Relaxed surfaces of CaBa2Zn2As2F4 (I4/mmm)

Miller indices refer to the conventional cell with roughly a = 4.1 Å, c = 24.8 Å. A slab's termination, or an adsorbate's site, needn't be the most stable one. Unless it was free, the lattice is the bulk crystal's, which may come from another functional.

A (105) slab (8 As, 8 Ba, 4 Ca, 16 F and 8 Zn atoms), relaxed in r2SCAN:
44
Lattice="4.1271 0 0 -2.0636 16.141 0 0 0 26.9986" pbc="T T F"
F 0 1.941 8.043
F 2.064 5.057 8.16
Zn 2.064 11.667 8.201
As 2.064 9.195 8.429
Ba 2.064 15.572 8.524
As 0 12.897 8.659
Ba 0 6.461 8.923
Ca 2.064 2.929 9.014
Zn 0 10.259 9.417
F 2.064 0.587 9.534
F 0 3.949 9.759
Zn 2.064 9.05 10.993
F 2.064 15.457 11.059
F 2.064 2.596 11.295
Ba 2.064 12.868 11.57
As 2.064 6.577 11.717
Ca 2.064 0.31 12
As 0 10.203 12.016
Ba 0 3.921 12.337
F 0 14.138 12.621
Zn 0 7.733 12.682
F 0 1.295 12.813
F 2.064 12.832 14.186
Zn 2.064 6.393 14.317
F 0 16.129 14.377
Ba 2.064 10.206 14.662
As 2.064 3.924 14.983
Ca 0 13.817 14.999
As 0 7.549 15.282
Ba 0 1.259 15.428
F 0 11.53 15.704
F 2.064 14.81 15.94
Zn 0 5.076 16.005
F 2.064 10.177 17.239
F 0 13.539 17.465
Zn 2.064 3.867 17.581
Ca 0 11.197 17.985
Ba 2.064 7.665 18.076
As 2.064 1.229 18.34
Ba 2.064 14.695 18.474
As 0 4.931 18.569
Zn 0 2.46 18.798
F 0 9.07 18.838
F 2.064 12.185 18.956

A (103) slab (6 As, 6 Ba, 3 Ca, 12 F and 6 Zn atoms), relaxed in r2SCAN:
33
Lattice="4.1271 0 0 -2.0636 13.8708 0 0 0 26.3791" pbc="T T F"
As 0 4.177 7.834
F 0 0.028 8.439
Zn 2.064 5.127 8.588
Ba 2.064 1.557 8.858
F 0 10.901 9.025
Ca 2.064 12.047 9.749
Ba 0 8.54 9.984
Zn 0 4.581 10.332
F 0 13.215 10.282
F 2.064 9.886 10.743
As 2.064 6.057 10.968
As 0 2.356 11.627
F 2.064 12.243 12.057
Zn 2.064 3.737 12.219
F 0 9.042 12.506
Ba 0 13.781 12.794
Ca 2.064 10.187 13.19
Ba 0 6.592 13.585
F 0 11.331 13.873
Zn 0 2.766 14.16
F 2.064 8.13 14.322
As 2.064 4.147 14.752
As 0 0.446 15.411
F 2.064 10.487 15.636
Zn 2.064 1.922 16.047
F 0 7.159 16.097
Ba 0 11.833 16.395
Ca 2.064 8.326 16.63
F 0 9.473 17.354
Ba 0 4.946 17.521
Zn 0 1.376 17.791
F 2.064 6.475 17.94
As 2.064 2.326 18.546

A (101) slab (6 As, 6 Ba, 3 Ca, 12 F and 6 Zn atoms), relaxed in r2SCAN:
33
Lattice="4.1271 0 0 -2.0636 12.583 0 0 0 27.5835" pbc="T T F"
F 0 1.645 8.146
Ba 2.064 3.147 8.356
As 2.064 7.592 8.662
Zn 0 6.428 8.925
F 0 11.544 9.544
Ca 0 0.099 9.951
F 2.064 1.438 10.148
As 0 4.442 10.524
Zn 2.064 6.054 10.687
Ba 0 9.414 10.962
F 2.064 10.928 11.458
F 0 0.944 12.119
Ba 2.064 2.577 12.467
Zn 0 5.74 12.75
As 2.064 7.219 12.92
F 0 10.623 13.404
Ca 2.064 11.906 13.792
F 2.064 0.606 14.18
As 0 4.01 14.663
Zn 2.064 5.489 14.834
Ba 0 8.652 15.117
F 2.064 10.286 15.464
F 0 0.301 16.126
Ba 2.064 1.815 16.621
Zn 0 5.176 16.897
As 2.064 6.787 17.059
F 0 9.791 17.435
Ca 2.064 11.13 17.633
F 0 12.269 18.04
Zn 2.064 4.802 18.658
As 0 3.637 18.922
Ba 0 8.082 19.228
F 2.064 9.584 19.437

A (1 1 10) slab (12 As, 12 Ba, 6 Ca, 24 F and 12 Zn atoms), relaxed in r2SCAN:
66
Lattice="5.8367 0 0 0 19.1569 0 0 0 25.9198" pbc="T T F"
As 0 17.897 7.834
Ba 0 6.38 7.978
As 0 2.904 8.226
F 1.416 8.413 8.293
F 4.421 8.413 8.293
Zn 1.284 0.819 8.37
Zn 4.552 0.819 8.37
F 1.32 12.091 8.452
F 4.517 12.091 8.452
Ba 0 14.338 8.57
Ca 0 10.248 8.717
Ba 2.918 3.848 9.747
As 2.918 15.536 9.815
Zn 1.428 17.597 9.914
Zn 4.408 17.597 9.914
F 1.495 6.096 9.952
F 4.342 6.096 9.952
As 2.918 0.579 10.216
Ca 2.918 8.088 10.172
F 1.477 9.973 10.434
F 4.36 9.973 10.434
Ba 2.918 12.19 10.49
Ba 0 1.75 11.664
As 0 13.315 11.815
F 1.477 3.903 11.928
F 4.36 3.903 11.928
Ca 0 5.806 12.036
Zn 1.487 15.394 11.954
Zn 4.349 15.394 11.954
F 1.437 7.702 12.096
F 4.4 7.702 12.096
As 0 17.469 12.105
Ba 0 9.948 12.583
Ba 2.918 18.625 13.337
F 1.482 1.714 13.824
F 4.355 1.714 13.824
As 2.918 11.105 13.814
Ca 2.918 3.611 13.883
F 1.442 5.514 13.992
F 4.395 5.514 13.992
Zn 1.431 13.179 13.966
Zn 4.406 13.179 13.966
As 2.918 15.259 14.105
Ba 2.918 7.667 14.256
Ba 0 16.384 15.43
F 1.441 18.601 15.486
F 4.395 18.601 15.486
Ca 0 1.329 15.747
As 0 8.838 15.704
F 1.423 3.321 15.967
F 4.413 3.321 15.967
Zn 1.49 10.977 16.006
Zn 4.347 10.977 16.006
As 0 13.038 16.105
Ba 0 5.569 16.173
Ca 2.918 18.326 17.202
Ba 2.918 14.236 17.35
F 1.598 16.483 17.467
F 4.238 16.483 17.467
F 1.502 1.004 17.627
F 4.334 1.004 17.627
Zn 1.634 8.598 17.55
Zn 4.203 8.598 17.55
As 2.918 6.513 17.693
Ba 2.918 3.037 17.942
As 2.918 10.677 18.086
